Relaxed structures: P63/mmc V2AlC(0001) on Fm-3m Au(111)

7 cells of V2AlC(0001) on 7 of Au(111), with [4-510] along [2-31]; the film is strained by +1.0% and +1.0% in the plane and −0.6% along its normal. The learned potential PET-MAD placed the film on the substrate, for up to three pairs of terminations. DFT then relaxed up to 6 Å on each side of the interface, with the rest of the substrate held and the rest of the film rigid, and the same atoms of each slab alone.

The interface (14 Al, 35 Au, 14 C and 28 V atoms), relaxed in r2SCAN+rVV10:
91
Lattice="-1.4537 7.5535 0 -5.8147 -5.0357 0 0 0 35.84" pbc="T T F"
Au -5.813 -3.36 6.515
Au -4.359 -0.842 6.515
Au -1.452 -0.842 6.515
Au -5.813 1.676 6.515
Au -2.906 1.676 6.515
Au -4.359 4.194 6.515
Au -1.452 4.194 6.515
Au -4.361 -2.522 8.943
Au -5.814 -0.004 8.943
Au -2.907 -0.004 8.943
Au -4.361 2.514 8.943
Au -1.454 2.514 8.943
Au -2.907 5.032 8.943
Au -1.453 7.55 8.943
Au -5.815 -1.679 11.314
Au -2.907 -1.679 11.314
Au -4.361 0.839 11.314
Au -1.454 0.839 11.314
Au -5.815 3.357 11.314
Au -2.907 3.357 11.314
Au -1.454 5.875 11.314
Au -1.452 -0.789 13.642
Au -5.787 1.653 13.634
Au -5.767 -3.384 13.716
Au -4.409 -0.851 13.738
Au -4.339 4.238 13.727
Au -1.492 4.191 13.653
Au -2.899 1.681 13.769
Au -4.264 -2.535 16.177
Au -3.836 0.356 16.215
Au -1.162 1.414 16.216
Au -3.414 3.223 16.205
Au -6.513 -0.725 16.256
Au -6.14 2.157 16.273
Au -3.006 6.072 16.265
V -5.914 -2.297 18.396
V -3.226 -1.212 18.396
V -0.523 -0.129 18.408
V -5.496 0.588 18.408
V -2.803 1.668 18.404
V -5.081 3.473 18.398
V -2.387 4.535 18.408
C -5.291 -3.851 19.471
C -4.881 -0.975 19.472
C -2.186 0.106 19.471
C -4.463 1.911 19.472
C -1.76 2.98 19.473
C -4.048 4.786 19.473
C -1.348 5.862 19.47
V -4.256 -2.531 20.575
V -6.54 -0.733 20.575
V -3.841 0.347 20.576
V -1.142 1.425 20.577
V -6.125 2.145 20.575
V -3.425 3.224 20.578
V -3.01 6.102 20.574
Al -5.916 -2.289 22.734
Al -3.217 -1.21 22.734
Al -0.517 -0.131 22.734
Al -5.501 0.588 22.734
Al -2.801 1.667 22.734
Al -5.086 3.466 22.734
Al -2.386 4.545 22.734
V -4.256 -2.529 24.874
V -6.54 -0.731 24.874
V -3.841 0.348 24.874
V -1.141 1.428 24.874
V -6.125 2.147 24.874
V -3.425 3.226 24.874
V -3.01 6.103 24.874
C -5.295 -3.848 25.993
C -4.88 -0.97 25.993
C -2.18 0.109 25.993
C -4.464 1.907 25.993
C -1.764 2.987 25.993
C -4.049 4.785 25.993
C -1.349 5.864 25.993
V -5.915 -2.288 27.106
V -3.216 -1.209 27.106
V -0.516 -0.13 27.106
V -5.5 0.589 27.106
V -2.8 1.668 27.106
V -5.085 3.467 27.106
V -2.385 4.546 27.106
Al -4.254 -2.521 29.304
Al -6.539 -0.723 29.304
Al -3.839 0.357 29.304
Al -1.139 1.436 29.304
Al -6.123 2.155 29.304
Al -3.423 3.234 29.304
Al -3.008 6.112 29.304

The strained slab of P63/mmc V2AlC(0001) alone (14 Al, 14 C and 28 V atoms), relaxed in r2SCAN+rVV10:
56
Lattice="-1.4537 7.5535 0 -5.8147 -5.0357 0 0 0 24" pbc="T T F"
V -5.917 -2.295 6.548
V -3.217 -1.216 6.548
V -0.517 -0.137 6.548
V -5.502 0.583 6.548
V -2.802 1.662 6.548
V -5.086 3.46 6.548
V -2.386 4.539 6.548
C -5.293 -3.853 7.572
C -4.877 -0.975 7.572
C -2.178 0.104 7.572
C -4.462 1.903 7.572
C -1.762 2.982 7.572
C -4.047 4.78 7.572
C -1.347 5.859 7.572
V -4.253 -2.532 8.714
V -6.538 -0.734 8.714
V -3.838 0.345 8.714
V -1.138 1.424 8.714
V -6.122 2.144 8.714
V -3.423 3.223 8.714
V -3.007 6.1 8.714
Al -5.914 -2.294 10.871
Al -3.215 -1.215 10.871
Al -0.515 -0.136 10.871
Al -5.499 0.584 10.871
Al -2.799 1.663 10.871
Al -5.084 3.461 10.871
Al -2.384 4.54 10.871
V -4.254 -2.534 13.011
V -6.538 -0.735 13.011
V -3.839 0.344 13.011
V -1.139 1.423 13.011
V -6.123 2.142 13.011
V -3.423 3.221 13.011
V -3.008 6.099 13.011
C -5.293 -3.852 14.131
C -4.878 -0.975 14.131
C -2.178 0.104 14.131
C -4.462 1.903 14.131
C -1.763 2.982 14.131
C -4.047 4.78 14.131
C -1.347 5.859 14.131
V -5.914 -2.293 15.243
V -3.214 -1.214 15.243
V -0.514 -0.135 15.243
V -5.498 0.585 15.243
V -2.799 1.664 15.243
V -5.083 3.462 15.243
V -2.383 4.541 15.243
Al -4.252 -2.526 17.441
Al -6.537 -0.727 17.441
Al -3.837 0.352 17.441
Al -1.137 1.431 17.441
Al -6.121 2.15 17.441
Al -3.422 3.229 17.441
Al -3.006 6.107 17.441
